Relaxed surfaces of TaTe3 (Cmcm)

Miller indices refer to the conventional cell with roughly a = 3.7 Å, b = 13.9 Å, c = 8.7 Å. A slab's termination, or an adsorbate's site, needn't be the most stable one. Unless it was free, the lattice is the bulk crystal's, which may come from another functional.

A (010) slab (4 Ta and 12 Te atoms), relaxed in RPBE:
16
Lattice="3.6221 0 0 0 8.7513 0 0 0 26.2711" pbc="T T F"
Te 0 6.563 6.082
Te 1.811 0.573 6.949
Te 1.811 3.803 6.949
Ta 1.811 6.563 8.227
Ta 0 2.188 8.53
Te 0 4.948 9.806
Te 0 8.179 9.806
Te 1.811 2.188 10.673
Te 1.811 6.563 15.598
Te 0 0.572 16.465
Te 0 3.804 16.465
Ta 0 6.563 17.742
Ta 1.811 2.188 18.044
Te 1.811 4.948 19.322
Te 1.811 8.179 19.322
Te 0 2.188 20.189

A (010) slab with H added as an adsorbate (1 H, 8 Ta and 24 Te atoms), relaxed in RPBE with the first 22 atoms held:
33
Lattice="7.2442 0 0 0 8.7513 0 0 0 26.2711" pbc="T T F"
Te 0 6.563 4.832
Te 3.622 6.563 4.832
Te 1.811 0.573 5.699
Te 5.433 0.573 5.699
Te 1.811 3.803 5.699
Te 5.433 3.803 5.699
Ta 1.811 6.563 6.977
Ta 5.433 6.563 6.977
Ta 0 2.188 7.28
Ta 3.622 2.188 7.28
Te 0 4.948 8.556
Te 3.622 4.948 8.556
Te 0 8.179 8.556
Te 3.622 8.179 8.556
Te 1.811 2.188 9.423
Te 5.433 2.188 9.423
Te 1.811 6.563 14.348
Te 5.433 6.563 14.348
Te 0 0.572 15.215
Te 3.622 0.572 15.215
Te 0 3.804 15.215
Te 3.622 3.804 15.215
Ta 0 6.564 16.47
Ta 3.622 6.563 16.495
Ta 1.809 2.188 16.825
Ta 5.435 2.189 16.825
Te 1.822 4.94 18.02
Te 5.422 4.941 18.02
Te 1.818 8.173 18.045
Te 5.426 8.174 18.045
Te 3.622 2.19 18.983
Te 0 2.05 19.084
H 0.004 3.668 19.661

A (010) slab with H added as an adsorbate (1 H, 8 Ta and 24 Te atoms), relaxed in RPBE with the first 22 atoms held:
33
Lattice="7.2442 0 0 0 8.7513 0 0 0 26.2711" pbc="T T F"
Te 0 6.563 4.832
Te 3.622 6.563 4.832
Te 1.811 0.573 5.699
Te 5.433 0.573 5.699
Te 1.811 3.803 5.699
Te 5.433 3.803 5.699
Ta 1.811 6.563 6.977
Ta 5.433 6.563 6.977
Ta 0 2.188 7.28
Ta 3.622 2.188 7.28
Te 0 4.948 8.556
Te 3.622 4.948 8.556
Te 0 8.179 8.556
Te 3.622 8.179 8.556
Te 1.811 2.188 9.423
Te 5.433 2.188 9.423
Te 1.811 6.563 14.348
Te 5.433 6.563 14.348
Te 0 0.572 15.215
Te 3.622 0.572 15.215
Te 0 3.804 15.215
Te 3.622 3.804 15.215
Ta 0 6.559 16.482
Ta 3.622 6.576 16.465
Ta 1.809 2.173 16.812
Ta 5.435 2.173 16.812
Te 1.677 4.857 18.137
Te 5.567 4.857 18.137
H 3.622 5.672 18.117
Te 1.809 8.179 18.079
Te 5.435 8.179 18.079
Te 0 2.173 18.973
Te 3.622 2.171 18.977

A (010) slab with OH added as an adsorbate (1 H, 1 O, 8 Ta and 24 Te atoms), relaxed in RPBE with the first 22 atoms held:
34
Lattice="7.2442 0 0 0 8.7513 0 0 0 26.2711" pbc="T T F"
Te 0 6.563 4.832
Te 3.622 6.563 4.832
Te 1.811 0.573 5.699
Te 5.433 0.573 5.699
Te 1.811 3.803 5.699
Te 5.433 3.803 5.699
Ta 1.811 6.563 6.977
Ta 5.433 6.563 6.977
Ta 0 2.188 7.28
Ta 3.622 2.188 7.28
Te 0 4.948 8.556
Te 3.622 4.948 8.556
Te 0 8.179 8.556
Te 3.622 8.179 8.556
Te 1.811 2.188 9.423
Te 5.433 2.188 9.423
Te 1.811 6.563 14.348
Te 5.433 6.563 14.348
Te 0 0.572 15.215
Te 3.622 0.572 15.215
Te 0 3.804 15.215
Te 3.622 3.804 15.215
Ta 0 6.56 16.489
Ta 3.622 6.567 16.47
Ta 1.818 2.182 16.842
Ta 5.427 2.182 16.829
Te 1.811 8.177 18.018
Te 5.43 8.179 18.02
Te 1.817 4.946 18.05
Te 5.427 4.943 18.051
Te 7.24 2.178 18.987
Te 3.618 2.413 19.075
O 3.551 0.701 20.257
H 3.914 0.985 21.117

A (010) slab with OH added as an adsorbate (1 H, 1 O, 8 Ta and 24 Te atoms), relaxed in RPBE with the first 22 atoms held:
34
Lattice="7.2442 0 0 0 8.7513 0 0 0 26.2711" pbc="T T F"
Te 0 6.563 4.832
Te 3.622 6.563 4.832
Te 1.811 0.573 5.699
Te 5.433 0.573 5.699
Te 1.811 3.803 5.699
Te 5.433 3.803 5.699
Ta 1.811 6.563 6.977
Ta 5.433 6.563 6.977
Ta 0 2.188 7.28
Ta 3.622 2.188 7.28
Te 0 4.948 8.556
Te 3.622 4.948 8.556
Te 0 8.179 8.556
Te 3.622 8.179 8.556
Te 1.811 2.188 9.423
Te 5.433 2.188 9.423
Te 1.811 6.563 14.348
Te 5.433 6.563 14.348
Te 0 0.572 15.215
Te 3.622 0.572 15.215
Te 0 3.804 15.215
Te 3.622 3.804 15.215
Ta 3.654 6.584 16.478
Ta 7.214 6.584 16.485
Ta 1.81 2.124 16.823
Ta 5.432 2.182 16.809
Te 1.811 4.853 17.797
Te 5.437 4.952 18.118
Te 1.807 8.162 18.094
Te 5.435 8.167 18.113
Te 3.641 2.126 18.971
Te 7.224 2.122 18.964
O 1.728 5.186 19.814
H 2.649 5.14 20.133

A (010) slab with H added as an adsorbate (1 H, 8 Ta and 24 Te atoms), relaxed in r2SCAN with the first 22 atoms held:
33
Lattice="7.2442 0 0 0 8.7513 0 0 0 26.1735" pbc="T T F"
Te 0 6.563 6.087
Te 3.622 6.563 6.087
Te 1.811 0.578 6.955
Te 5.433 0.578 6.955
Te 1.811 3.798 6.955
Te 5.433 3.798 6.955
Ta 1.811 6.563 8.204
Ta 5.433 6.563 8.204
Ta 0 2.188 8.494
Ta 3.622 2.188 8.494
Te 0 4.963 9.745
Te 3.622 4.963 9.745
Te 0 8.164 9.745
Te 3.622 8.164 9.745
Te 1.811 2.188 10.608
Te 5.433 2.188 10.608
Te 1.811 6.563 13.065
Te 5.433 6.563 13.065
Te 0 0.587 13.929
Te 3.622 0.587 13.929
Te 0 3.788 13.929
Te 3.622 3.788 13.929
Ta 0 6.56 15.159
Ta 3.622 6.563 15.179
Ta 1.816 2.188 15.496
Ta 5.428 2.188 15.496
Te 1.824 4.942 16.665
Te 5.42 4.942 16.665
Te 1.818 8.168 16.688
Te 5.426 8.168 16.688
Te 3.622 2.187 17.635
Te 0 2.051 17.726
H 0 3.65 18.286

A (010) slab with N added as an adsorbate (1 N, 8 Ta and 24 Te atoms), relaxed in r2SCAN with the first 22 atoms held:
33
Lattice="7.2442 0 0 0 8.7513 0 0 0 26.1735" pbc="T T F"
Te 0 6.563 6.087
Te 3.622 6.563 6.087
Te 1.811 0.578 6.955
Te 5.433 0.578 6.955
Te 1.811 3.798 6.955
Te 5.433 3.798 6.955
Ta 1.811 6.563 8.204
Ta 5.433 6.563 8.204
Ta 0 2.188 8.494
Ta 3.622 2.188 8.494
Te 0 4.963 9.745
Te 3.622 4.963 9.745
Te 0 8.164 9.745
Te 3.622 8.164 9.745
Te 1.811 2.188 10.608
Te 5.433 2.188 10.608
Te 1.811 6.563 13.065
Te 5.433 6.563 13.065
Te 0 0.587 13.929
Te 3.622 0.587 13.929
Te 0 3.788 13.929
Te 3.622 3.788 13.929
Ta 0 6.616 15.157
Ta 3.622 6.577 15.176
Ta 1.799 2.175 15.444
Ta 5.445 2.175 15.444
Te 1.823 8.216 16.694
Te 5.421 8.216 16.694
N 0 5.661 16.835
Te 1.879 4.718 16.928
Te 5.365 4.718 16.928
Te 0 2.118 17.611
Te 3.622 2.167 17.615

A (010) slab with N added as an adsorbate (1 N, 8 Ta and 24 Te atoms), relaxed in r2SCAN with the first 22 atoms held:
33
Lattice="7.2442 0 0 0 8.7513 0 0 0 26.1735" pbc="T T F"
Te 0 6.563 6.087
Te 3.622 6.563 6.087
Te 1.811 0.578 6.955
Te 5.433 0.578 6.955
Te 1.811 3.798 6.955
Te 5.433 3.798 6.955
Ta 1.811 6.563 8.204
Ta 5.433 6.563 8.204
Ta 0 2.188 8.494
Ta 3.622 2.188 8.494
Te 0 4.963 9.745
Te 3.622 4.963 9.745
Te 0 8.164 9.745
Te 3.622 8.164 9.745
Te 1.811 2.188 10.608
Te 5.433 2.188 10.608
Te 1.811 6.563 13.065
Te 5.433 6.563 13.065
Te 0 0.587 13.929
Te 3.622 0.587 13.929
Te 0 3.788 13.929
Te 3.622 3.788 13.929
Ta 0.002 6.58 15.186
Ta 3.62 6.58 15.186
Ta 1.811 2.128 15.341
Ta 5.433 2.202 15.45
Te 5.433 4.952 16.698
Te 1.811 8.229 16.651
Te 5.433 8.199 16.757
N 1.811 3.239 17.078
Te 1.811 5.387 17.097
Te 3.678 2.183 17.659
Te 7.188 2.183 17.659

A (010) slab (8 Ta and 24 Te atoms), relaxed in HSE06+D4 with the first 22 atoms held:
32
Lattice="7.2442 0 0 0 8.7513 0 0 0 26.1735" pbc="T T F"
Te 0 6.563 6.087
Te 3.622 6.563 6.087
Te 1.811 0.578 6.955
Te 5.433 0.578 6.955
Te 1.811 3.798 6.955
Te 5.433 3.798 6.955
Ta 1.811 6.563 8.204
Ta 5.433 6.563 8.204
Ta 0 2.188 8.494
Ta 3.622 2.188 8.494
Te 0 4.963 9.745
Te 3.622 4.963 9.745
Te 0 8.164 9.745
Te 3.622 8.164 9.745
Te 1.811 2.188 10.608
Te 5.433 2.188 10.608
Te 1.811 6.563 13.065
Te 5.433 6.563 13.065
Te 0 0.587 13.929
Te 3.622 0.587 13.929
Te 0 3.788 13.929
Te 3.622 3.788 13.929
Ta 0 6.563 15.158
Ta 3.622 6.563 15.158
Ta 1.811 2.188 15.432
Ta 5.433 2.188 15.432
Te 1.811 4.932 16.66
Te 5.433 4.932 16.66
Te 1.811 8.195 16.66
Te 5.433 8.195 16.66
Te 0 2.188 17.534
Te 3.622 2.188 17.534

A (010) slab with H added as an adsorbate (1 H, 8 Ta and 24 Te atoms), relaxed in HSE06+D4 with the first 22 atoms held:
33
Lattice="7.2442 0 0 0 8.7513 0 0 0 26.1735" pbc="T T F"
Te 0 6.563 6.087
Te 3.622 6.563 6.087
Te 1.811 0.578 6.955
Te 5.433 0.578 6.955
Te 1.811 3.798 6.955
Te 5.433 3.798 6.955
Ta 1.811 6.563 8.204
Ta 5.433 6.563 8.204
Ta 0 2.188 8.494
Ta 3.622 2.188 8.494
Te 0 4.963 9.745
Te 3.622 4.963 9.745
Te 0 8.164 9.745
Te 3.622 8.164 9.745
Te 1.811 2.188 10.608
Te 5.433 2.188 10.608
Te 1.811 6.563 13.065
Te 5.433 6.563 13.065
Te 0 0.587 13.929
Te 3.622 0.587 13.929
Te 0 3.788 13.929
Te 3.622 3.788 13.929
Ta 0 6.554 15.139
Ta 3.622 6.566 15.154
Ta 1.817 2.187 15.457
Ta 5.427 2.187 15.457
Te 1.827 4.93 16.607
Te 5.418 4.93 16.607
Te 1.813 8.179 16.632
Te 5.432 8.179 16.632
Te 3.622 2.199 17.578
Te 0 2.062 17.654
H 0 3.665 18.192

A (010) slab with N added as an adsorbate (1 N, 8 Ta and 24 Te atoms), relaxed in HSE06+D4 with the first 22 atoms held:
33
Lattice="7.2442 0 0 0 8.7513 0 0 0 26.1735" pbc="T T F"
Te 0 6.563 6.087
Te 3.622 6.563 6.087
Te 1.811 0.578 6.955
Te 5.433 0.578 6.955
Te 1.811 3.798 6.955
Te 5.433 3.798 6.955
Ta 1.811 6.563 8.204
Ta 5.433 6.563 8.204
Ta 0 2.188 8.494
Ta 3.622 2.188 8.494
Te 0 4.963 9.745
Te 3.622 4.963 9.745
Te 0 8.164 9.745
Te 3.622 8.164 9.745
Te 1.811 2.188 10.608
Te 5.433 2.188 10.608
Te 1.811 6.563 13.065
Te 5.433 6.563 13.065
Te 0 0.587 13.929
Te 3.622 0.587 13.929
Te 0 3.788 13.929
Te 3.622 3.788 13.929
Ta 0 6.616 15.137
Ta 3.622 6.59 15.151
Ta 1.795 2.179 15.401
Ta 5.449 2.179 15.401
Te 1.818 8.247 16.644
Te 5.426 8.247 16.644
Te 1.871 4.738 16.831
Te 5.374 4.738 16.831
N 0 5.686 16.831
Te 0 2.123 17.544
Te 3.622 2.189 17.544

A (010) slab with H added as an adsorbate (1 H, 8 Ta and 24 Te atoms), relaxed in RPBE with the first 16 atoms held:
33
Lattice="7.2442 0 0 0 8.7513 0 0 0 26.2711" pbc="T T F"
Te 0 6.563 4.832
Te 3.622 6.563 4.832
Te 1.811 0.573 5.698
Te 5.433 0.573 5.698
Te 1.811 3.803 5.698
Te 5.433 3.803 5.698
Ta 1.811 6.563 6.976
Ta 5.433 6.563 6.976
Ta 0 2.188 7.279
Ta 3.622 2.188 7.279
Te 0 4.948 8.556
Te 3.622 4.948 8.556
Te 0 8.179 8.556
Te 3.622 8.179 8.556
Te 1.811 2.188 9.423
Te 5.433 2.188 9.423
Te 1.839 6.671 14.155
Te 5.406 6.671 14.155
Te 0 0.673 15.125
Te 3.622 0.72 15.068
Te 0 3.925 15.136
Te 3.622 3.869 15.08
Ta 0 6.677 16.291
Ta 3.622 6.671 16.33
Ta 1.806 2.294 16.711
Ta 5.439 2.294 16.711
Te 1.818 5.072 17.893
Te 5.426 5.072 17.893
Te 1.824 8.289 17.868
Te 5.42 8.289 17.868
Te 3.622 2.295 18.863
Te 0 2.435 18.979
H 0 0.816 19.547

A (010) slab with H added as an adsorbate (1 H, 8 Ta and 24 Te atoms), relaxed in RPBE with the first 16 atoms held:
33
Lattice="7.2442 0 0 0 8.7513 0 0 0 26.2711" pbc="T T F"
Te 0 6.563 4.832
Te 3.622 6.563 4.832
Te 1.811 0.573 5.698
Te 5.433 0.573 5.698
Te 1.811 3.803 5.698
Te 5.433 3.803 5.698
Ta 1.811 6.563 6.976
Ta 5.433 6.563 6.976
Ta 0 2.188 7.279
Ta 3.622 2.188 7.279
Te 0 4.948 8.556
Te 3.622 4.948 8.556
Te 0 8.179 8.556
Te 3.622 8.179 8.556
Te 1.811 2.188 9.423
Te 5.433 2.188 9.423
Te 5.433 6.597 14.202
Te 1.811 6.653 14.215
Te 3.627 0.588 15.128
Te 7.239 0.588 15.128
Te 3.623 3.812 15.118
Te 7.243 3.812 15.118
Ta 3.655 6.595 16.353
Ta 7.211 6.595 16.353
Ta 1.811 2.148 16.745
Ta 5.433 2.209 16.722
Te 1.811 4.878 17.738
Te 5.433 4.974 17.993
Te 1.811 8.167 17.975
Te 5.433 8.176 17.982
Te 3.641 2.139 18.888
Te 7.225 2.139 18.888
H 1.811 5.169 19.419

A (010) slab (8 Ta and 24 Te atoms), relaxed in RPBE with the first 16 atoms held:
32
Lattice="7.2442 0 0 0 8.7513 0 0 0 26.2711" pbc="T T F"
Te 0 6.563 4.832
Te 3.622 6.563 4.832
Te 1.811 0.573 5.698
Te 5.433 0.573 5.698
Te 1.811 3.803 5.698
Te 5.433 3.803 5.698
Ta 1.811 6.563 6.976
Ta 5.433 6.563 6.976
Ta 0 2.188 7.279
Ta 3.622 2.188 7.279
Te 0 4.948 8.556
Te 3.622 4.948 8.556
Te 0 8.179 8.556
Te 3.622 8.179 8.556
Te 1.811 2.188 9.423
Te 5.433 2.188 9.423
Te 1.812 7.112 14.397
Te 5.432 7.112 14.397
Te 0 1.118 15.26
Te 3.622 1.127 15.254
Te 0 4.354 15.258
Te 3.622 4.354 15.256
Ta 0 7.116 16.539
Ta 3.622 7.118 16.544
Ta 1.81 2.739 16.842
Ta 5.434 2.739 16.842
Te 1.81 5.502 18.127
Te 5.434 5.502 18.127
Te 1.811 8.731 18.126
Te 5.433 8.731 18.126
Te 0 2.744 18.986
Te 3.622 2.746 18.984

A (010) slab with N added as an adsorbate (1 N, 8 Ta and 24 Te atoms), relaxed in RPBE with the first 16 atoms held:
33
Lattice="7.2442 0 0 0 8.7513 0 0 0 26.2711" pbc="T T F"
Te 0 6.563 4.832
Te 3.622 6.563 4.832
Te 1.811 0.573 5.698
Te 5.433 0.573 5.698
Te 1.811 3.803 5.698
Te 5.433 3.803 5.698
Ta 1.811 6.563 6.976
Ta 5.433 6.563 6.976
Ta 0 2.188 7.279
Ta 3.622 2.188 7.279
Te 0 4.948 8.556
Te 3.622 4.948 8.556
Te 0 8.179 8.556
Te 3.622 8.179 8.556
Te 1.811 2.188 9.423
Te 5.433 2.188 9.423
Te 1.811 7.039 14.352
Te 5.433 6.956 14.351
Te 3.656 1.007 15.239
Te 7.211 1.007 15.239
Te 0.038 4.329 15.405
Te 3.584 4.329 15.405
Ta 0.005 7.074 16.537
Ta 3.617 7.074 16.537
Ta 1.811 2.577 16.77
Ta 5.433 2.664 16.88
Te 5.433 5.427 18.143
Te 1.811 8.732 18.057
Te 5.433 8.671 18.158
N 1.811 3.723 18.484
Te 1.811 5.898 18.516
Te 3.703 2.656 19.104
Te 7.164 2.656 19.104

A (010) slab with N added as an adsorbate (1 N, 8 Ta and 24 Te atoms), relaxed in RPBE with the first 16 atoms held:
33
Lattice="7.2442 0 0 0 8.7513 0 0 0 26.2711" pbc="T T F"
Te 0 6.563 4.832
Te 3.622 6.563 4.832
Te 1.811 0.573 5.698
Te 5.433 0.573 5.698
Te 1.811 3.803 5.698
Te 5.433 3.803 5.698
Ta 1.811 6.563 6.976
Ta 5.433 6.563 6.976
Ta 0 2.188 7.279
Ta 3.622 2.188 7.279
Te 0 4.948 8.556
Te 3.622 4.948 8.556
Te 0 8.179 8.556
Te 3.622 8.179 8.556
Te 1.811 2.188 9.423
Te 5.433 2.188 9.423
Te 1.397 6.563 14.201
Te 5.02 6.563 14.254
Te 3.169 0.587 15.508
Te 6.864 0.588 15.506
Te 3.169 3.788 15.508
Te 6.864 3.787 15.506
Ta 3.234 6.563 16.436
Ta 6.804 6.563 16.436
Ta 1.395 2.188 17.097
Ta 5.018 2.188 17.111
N 1.398 6.563 17.34
Te 5.019 4.991 18.102
Te 5.019 8.136 18.102
Te 1.393 4.594 18.681
Te 1.393 8.533 18.681
Te 3.209 2.188 19.349
Te 6.824 2.188 19.349

A (010) slab with Cl added as an adsorbate (1 Cl, 8 Ta and 24 Te atoms), relaxed in RPBE with the first 16 atoms held:
33
Lattice="7.2442 0 0 0 8.7513 0 0 0 26.2711" pbc="T T F"
Te 0 6.563 4.832
Te 3.622 6.563 4.832
Te 1.811 0.573 5.698
Te 5.433 0.573 5.698
Te 1.811 3.803 5.698
Te 5.433 3.803 5.698
Ta 1.811 6.563 6.976
Ta 5.433 6.563 6.976
Ta 0 2.188 7.279
Ta 3.622 2.188 7.279
Te 0 4.948 8.556
Te 3.622 4.948 8.556
Te 0 8.179 8.556
Te 3.622 8.179 8.556
Te 1.811 2.188 9.423
Te 5.433 2.188 9.423
Te 1.785 6.619 14.282
Te 5.46 6.619 14.282
Te 3.622 0.618 15.248
Te 0 0.666 15.187
Te 0 3.821 15.209
Te 3.622 3.871 15.223
Ta 0 6.614 16.446
Ta 3.622 6.619 16.422
Ta 1.826 2.242 16.836
Ta 5.418 2.242 16.836
Te 1.82 5.011 18.037
Te 5.424 5.011 18.037
Te 1.809 8.232 17.981
Te 5.436 8.232 17.981
Te 0 2.243 18.981
Te 3.622 2.501 19.067
Cl 3.622 0.617 20.769

A (010) slab with Cl added as an adsorbate (1 Cl, 8 Ta and 24 Te atoms), relaxed in RPBE with the first 16 atoms held:
33
Lattice="7.2442 0 0 0 8.7513 0 0 0 26.2711" pbc="T T F"
Te 0 6.563 4.832
Te 3.622 6.563 4.832
Te 1.811 0.573 5.698
Te 5.433 0.573 5.698
Te 1.811 3.803 5.698
Te 5.433 3.803 5.698
Ta 1.811 6.563 6.976
Ta 5.433 6.563 6.976
Ta 0 2.188 7.279
Ta 3.622 2.188 7.279
Te 0 4.948 8.556
Te 3.622 4.948 8.556
Te 0 8.179 8.556
Te 3.622 8.179 8.556
Te 1.811 2.188 9.423
Te 5.433 2.188 9.423
Te 5.433 6.727 14.289
Te 1.811 6.813 14.289
Te 3.632 0.709 15.207
Te 7.234 0.709 15.207
Te 0.011 3.957 15.251
Te 3.612 3.957 15.251
Ta 3.649 6.732 16.444
Ta 7.217 6.732 16.444
Ta 1.811 2.262 16.823
Ta 5.433 2.324 16.809
Te 1.811 5.015 17.799
Te 5.433 5.093 18.087
Te 1.811 8.305 18.071
Te 5.433 8.291 18.114
Te 3.642 2.223 18.963
Te 7.224 2.223 18.963
Cl 1.811 5.354 20.298

A (010) slab with O added as an adsorbate (1 O, 8 Ta and 24 Te atoms), relaxed in RPBE with the first 22 atoms held:
33
Lattice="7.2442 0 0 0 8.7513 0 0 0 26.2711" pbc="T T F"
Te 0 6.563 4.832
Te 3.622 6.563 4.832
Te 1.811 0.573 5.699
Te 5.433 0.573 5.699
Te 1.811 3.803 5.699
Te 5.433 3.803 5.699
Ta 1.811 6.563 6.977
Ta 5.433 6.563 6.977
Ta 0 2.188 7.28
Ta 3.622 2.188 7.28
Te 0 4.948 8.556
Te 3.622 4.948 8.556
Te 0 8.179 8.556
Te 3.622 8.179 8.556
Te 1.811 2.188 9.423
Te 5.433 2.188 9.423
Te 1.811 6.563 14.348
Te 5.433 6.563 14.348
Te 0 0.572 15.215
Te 3.622 0.572 15.215
Te 0 3.804 15.215
Te 3.622 3.804 15.215
Ta 0 6.649 16.466
Ta 3.622 6.57 16.506
Ta 1.805 2.19 16.77
Ta 5.44 2.19 16.77
O 0 5.698 18.144
Te 1.829 8.226 18.057
Te 5.415 8.226 18.057
Te 2.062 4.763 18.269
Te 5.182 4.763 18.269
Te 0 2.164 18.952
Te 3.622 2.214 18.95

A (010) slab with CO added as an adsorbate (1 C, 1 O, 8 Ta and 24 Te atoms), relaxed in RPBE with the first 22 atoms held:
34
Lattice="7.2442 0 0 0 8.7513 0 0 0 26.2711" pbc="T T F"
Te 0 6.563 4.832
Te 3.622 6.563 4.832
Te 1.811 0.573 5.699
Te 5.433 0.573 5.699
Te 1.811 3.803 5.699
Te 5.433 3.803 5.699
Ta 1.811 6.563 6.977
Ta 5.433 6.563 6.977
Ta 0 2.188 7.28
Ta 3.622 2.188 7.28
Te 0 4.948 8.556
Te 3.622 4.948 8.556
Te 0 8.179 8.556
Te 3.622 8.179 8.556
Te 1.811 2.188 9.423
Te 5.433 2.188 9.423
Te 1.811 6.563 14.348
Te 5.433 6.563 14.348
Te 0 0.572 15.215
Te 3.622 0.572 15.215
Te 0 3.804 15.215
Te 3.622 3.804 15.215
Ta 0 6.564 16.494
Ta 3.622 6.564 16.494
Ta 1.811 2.188 16.799
Ta 5.433 2.188 16.799
Te 1.811 4.949 18.081
Te 5.433 4.949 18.081
Te 1.811 8.179 18.081
Te 5.433 8.179 18.081
Te 0 2.189 18.943
Te 3.622 2.188 18.944
O 7.073 1.79 23.408
C 0.016 0.865 24.047
